Relaxed structures: R-3m SrCN2(01-12) on Fd-3m Si(100)

4 cells of SrCN2(01-12) on 6 of Si(100), with [01-1-1] along [001]; the film is strained by +3.1% and −1.8% in the plane and +0.6% along its normal. The learned potential PET-MAD placed the film on the substrate, for up to three pairs of terminations. DFT then relaxed up to 6 Å on each side of the interface, with the rest of the substrate held and the rest of the film rigid, and the same atoms of each slab alone.

The interface (24 C, 12 H, 48 N, 102 Si and 24 Sr atoms), relaxed in r2SCAN+rVV10:
210
Lattice="3.8403 3.8403 0 -11.5209 11.5209 0 0 0 56" pbc="T T F"
H -1.918 5.5 7.225
H 1.923 5.5 7.225
H -5.758 9.34 7.225
H -1.918 9.34 7.225
H -9.598 13.18 7.225
H -5.758 13.18 7.225
H -1.926 3.691 8.375
H 1.915 3.691 8.375
H -5.766 7.531 8.375
H -1.926 7.531 8.375
H -9.606 11.371 8.375
H -5.766 11.371 8.375
Si -1.921 2.223 8.599
Si 1.92 2.223 8.599
Si -5.761 6.063 8.599
Si -1.921 6.063 8.599
Si -9.601 9.904 8.599
Si -5.761 9.904 8.599
Si -0.001 1.895 9.89
Si -3.842 5.736 9.89
Si -0.001 5.736 9.89
Si -7.682 9.576 9.89
Si -3.842 9.576 9.89
Si -7.682 13.416 9.89
Si 0 3.818 11.246
Si -3.84 7.658 11.246
Si 0 7.658 11.246
Si -7.68 11.498 11.246
Si -3.84 11.498 11.246
Si -7.68 15.339 11.246
Si -1.92 3.842 12.602
Si 1.92 3.842 12.602
Si -5.761 7.683 12.602
Si -1.92 7.683 12.602
Si -9.601 11.523 12.602
Si -5.761 11.523 12.602
Si -1.92 1.92 13.957
Si 1.92 1.92 13.957
Si -5.76 5.76 13.957
Si -1.92 5.76 13.957
Si -9.601 9.601 13.957
Si -5.76 9.601 13.957
Si 0 1.92 15.315
Si -3.84 5.76 15.315
Si 0 5.76 15.315
Si -7.681 9.601 15.315
Si -3.84 9.601 15.315
Si -7.681 13.441 15.315
Si 0 0 16.673
Si -3.84 3.84 16.673
Si 0 3.84 16.673
Si -7.681 7.681 16.673
Si -3.84 7.681 16.673
Si -7.681 11.521 16.673
Si -1.92 3.84 18.03
Si 1.92 3.84 18.03
Si -5.76 7.681 18.03
Si -1.92 7.681 18.03
Si -9.601 11.521 18.03
Si -5.76 11.521 18.03
Si -1.92 1.92 19.388
Si 1.92 1.92 19.388
Si -5.76 5.76 19.388
Si -1.92 5.76 19.388
Si -9.601 9.601 19.388
Si -5.76 9.601 19.388
Si 0 1.92 20.746
Si -3.84 5.76 20.746
Si 0 5.76 20.746
Si -7.681 9.601 20.746
Si -3.84 9.601 20.746
Si -7.681 13.441 20.746
Si 0 0 22.104
Si -3.84 3.84 22.104
Si 0 3.84 22.104
Si -7.681 7.681 22.104
Si -3.84 7.681 22.104
Si -7.681 11.521 22.104
Si -1.92 3.84 23.461
Si 1.92 3.84 23.461
Si -5.76 7.681 23.461
Si -1.92 7.681 23.461
Si -9.601 11.521 23.461
Si -5.76 11.521 23.461
Si -1.92 1.92 24.819
Si 1.92 1.92 24.819
Si -5.76 5.76 24.819
Si -1.92 5.76 24.819
Si -9.601 9.601 24.819
Si -5.76 9.601 24.819
Si 0.001 5.741 26.104
Si -7.685 13.442 26.108
Si 0.001 1.908 26.219
Si -3.835 5.783 26.23
Si -3.856 9.616 26.164
Si -7.666 9.586 26.259
Si 0.028 3.898 27.517
Si 0.034 7.6 27.473
Si -7.648 11.614 27.523
Si -7.697 15.277 27.524
Si -3.859 7.764 27.589
Si -3.826 11.444 27.637
Si -1.9 3.837 28.845
Si -1.863 7.627 28.848
Si -9.598 11.561 28.828
Si 1.908 3.759 28.933
Si -5.795 11.502 28.984
Si -5.749 7.667 29.07
Si -1.168 1.9 30.043
Si -4.811 5.618 30.115
Si -2.399 5.731 30.135
Si -8.905 9.693 30.1
Si 1.242 1.84 30.189
Si -6.452 9.613 30.255
N -9.701 10.067 31.782
N -1.673 1.978 31.863
N -5.025 5.102 31.917
C -0.94 2.764 32.526
Sr 2.758 3.127 32.494
Sr -3.743 8.662 32.494
C -9.227 10.991 32.488
Sr -0.482 6.13 32.565
C -4.169 5.593 32.698
N -3.713 11.094 32.7
Sr -6.139 11.446 32.749
C -6.807 8.107 33.134
N -0.234 3.508 33.16
N -8.783 11.87 33.192
N -3.317 6.064 33.402
N -6.04 8.979 33.547
N 2.687 3.282 35.093
N -0.245 6.199 35.151
N -3.055 8.932 35.196
N -6.052 11.957 35.321
C 3.429 4.068 35.695
C 0.556 6.933 35.74
Sr 0.097 3.622 35.777
C -2.322 9.734 35.774
Sr -8.577 12.188 35.806
C -5.241 12.723 35.842
Sr -2.847 6.451 35.856
Sr -5.606 9.355 35.901
N 0.327 1.01 36.292
N -2.484 3.818 36.328
N -5.431 6.692 36.371
N -8.276 9.649 36.371
N 0.228 3.788 38.41
N -2.652 6.668 38.41
N -5.533 9.549 38.41
N -8.413 12.429 38.41
Sr 0.576 1.163 38.948
Sr -2.304 4.043 38.948
C 1.056 4.525 38.947
Sr -5.184 6.923 38.948
C -1.824 7.405 38.947
Sr -8.065 9.803 38.948
C -4.704 10.285 38.947
C -7.584 13.165 38.947
N 1.885 5.261 39.484
N -0.995 8.142 39.484
N -3.876 11.022 39.484
N -6.756 13.902 39.484
N 0.688 1.368 41.547
N -2.192 4.249 41.547
N -5.072 7.129 41.547
N -7.952 10.009 41.547
C 1.517 2.105 42.083
C -1.363 4.985 42.083
Sr 1.997 5.463 42.084
C -4.244 7.865 42.083
Sr -0.883 8.344 42.084
C -7.124 10.746 42.083
Sr -3.764 11.224 42.084
Sr -6.644 14.104 42.084
N 2.345 2.842 42.621
N -0.535 5.722 42.621
N -3.415 8.602 42.621
N -6.295 11.482 42.621
N -1.635 1.786 44.691
N -4.516 4.666 44.691
N -7.396 7.546 44.691
N -10.276 10.426 44.691
C -0.847 2.574 45.203
Sr 2.516 3.056 45.239
C -3.727 5.454 45.203
Sr -0.364 5.936 45.239
C -6.607 8.334 45.203
Sr -3.245 8.816 45.239
C -9.487 11.215 45.203
Sr -6.125 11.696 45.239
N -0.055 3.364 45.711
N -2.935 6.245 45.711
N -5.815 9.125 45.711
N -8.696 12.005 45.711
N 2.643 3.182 47.878
N -0.238 6.062 47.878
N -3.118 8.943 47.878
N -5.998 11.823 47.878
Sr 0.064 3.481 48.261
C 3.47 4.008 48.292
Sr -2.817 6.362 48.261
C 0.59 6.888 48.292
Sr -5.697 9.242 48.261
C -2.29 9.769 48.292
Sr -8.577 12.122 48.261
C -5.17 12.649 48.292
N 0.448 0.984 48.679
N -2.432 3.864 48.679
N -5.312 6.745 48.679
N -8.192 9.625 48.679

The strained slab of R-3m SrCN2(01-12) alone (24 C, 48 N and 24 Sr atoms), relaxed in r2SCAN+rVV10:
96
Lattice="3.8403 3.8403 0 -11.5209 11.5209 0 0 0 30.24" pbc="T T F"
N 2.014 5.552 6.993
N -0.866 8.432 6.993
N -3.746 11.312 6.993
N -6.626 14.192 6.993
C -1.006 2.531 7.38
Sr 2.4 3.057 7.394
C -3.886 5.411 7.38
Sr -0.48 5.938 7.394
C -6.767 8.291 7.38
Sr -3.36 8.818 7.394
C -9.647 11.172 7.38
Sr -6.24 11.698 7.394
N -0.175 3.362 7.777
N -3.056 6.242 7.777
N -5.936 9.122 7.777
N -8.816 12.002 7.777
N 2.495 3.154 9.942
N -0.385 6.035 9.942
N -3.265 8.915 9.942
N -6.145 11.795 9.942
Sr -0.074 3.462 10.407
C 3.29 3.946 10.448
Sr -2.954 6.343 10.407
C 0.41 6.827 10.448
Sr -5.834 9.223 10.407
C -2.47 9.707 10.448
Sr -8.715 12.103 10.407
C -5.35 12.587 10.448
N 0.245 0.898 10.951
N -2.635 3.778 10.951
N -5.515 6.658 10.951
N -8.396 9.538 10.951
N 0.111 3.698 13.012
N -2.769 6.578 13.012
N -5.649 9.459 13.012
N -8.53 12.339 13.012
Sr 0.46 1.073 13.549
Sr -2.421 3.953 13.549
C 0.94 4.435 13.549
Sr -5.301 6.833 13.549
C -1.941 7.315 13.549
Sr -8.181 9.713 13.549
C -4.821 10.195 13.549
C -7.701 13.075 13.549
N 1.768 5.171 14.086
N -1.112 8.052 14.086
N -3.992 10.932 14.086
N -6.873 13.812 14.086
N 0.572 1.278 16.148
N -2.309 4.159 16.148
N -5.189 7.039 16.148
N -8.069 9.919 16.148
C 1.4 2.015 16.685
C -1.48 4.895 16.685
Sr 1.88 5.373 16.686
C -4.36 7.776 16.685
Sr -1 8.254 16.686
C -7.241 10.656 16.685
Sr -3.88 11.134 16.686
Sr -6.761 14.014 16.686
N 2.228 2.752 17.222
N -0.652 5.632 17.222
N -3.532 8.512 17.222
N -6.412 11.392 17.222
N 2.088 5.536 19.292
N -0.792 8.416 19.292
N -3.672 11.296 19.292
N -6.552 14.177 19.292
C -0.963 2.484 19.805
Sr 2.399 2.966 19.84
C -3.843 5.364 19.805
Sr -0.481 5.846 19.84
C -6.724 8.244 19.805
Sr -3.361 8.726 19.84
C -9.604 11.125 19.805
Sr -6.242 11.606 19.84
N -0.172 3.274 20.312
N -3.052 6.155 20.312
N -5.932 9.035 20.312
N -8.812 11.915 20.312
N 2.526 3.092 22.479
N -0.354 5.972 22.479
N -3.235 8.853 22.479
N -6.115 11.733 22.479
Sr -0.053 3.391 22.863
C 3.353 3.918 22.893
Sr -2.933 6.272 22.863
C 0.473 6.798 22.893
Sr -5.814 9.152 22.863
C -2.407 9.679 22.893
Sr -8.694 12.032 22.863
C -5.287 12.559 22.893
N 0.332 0.894 23.28
N -2.548 3.774 23.28
N -5.429 6.655 23.28
N -8.309 9.535 23.28
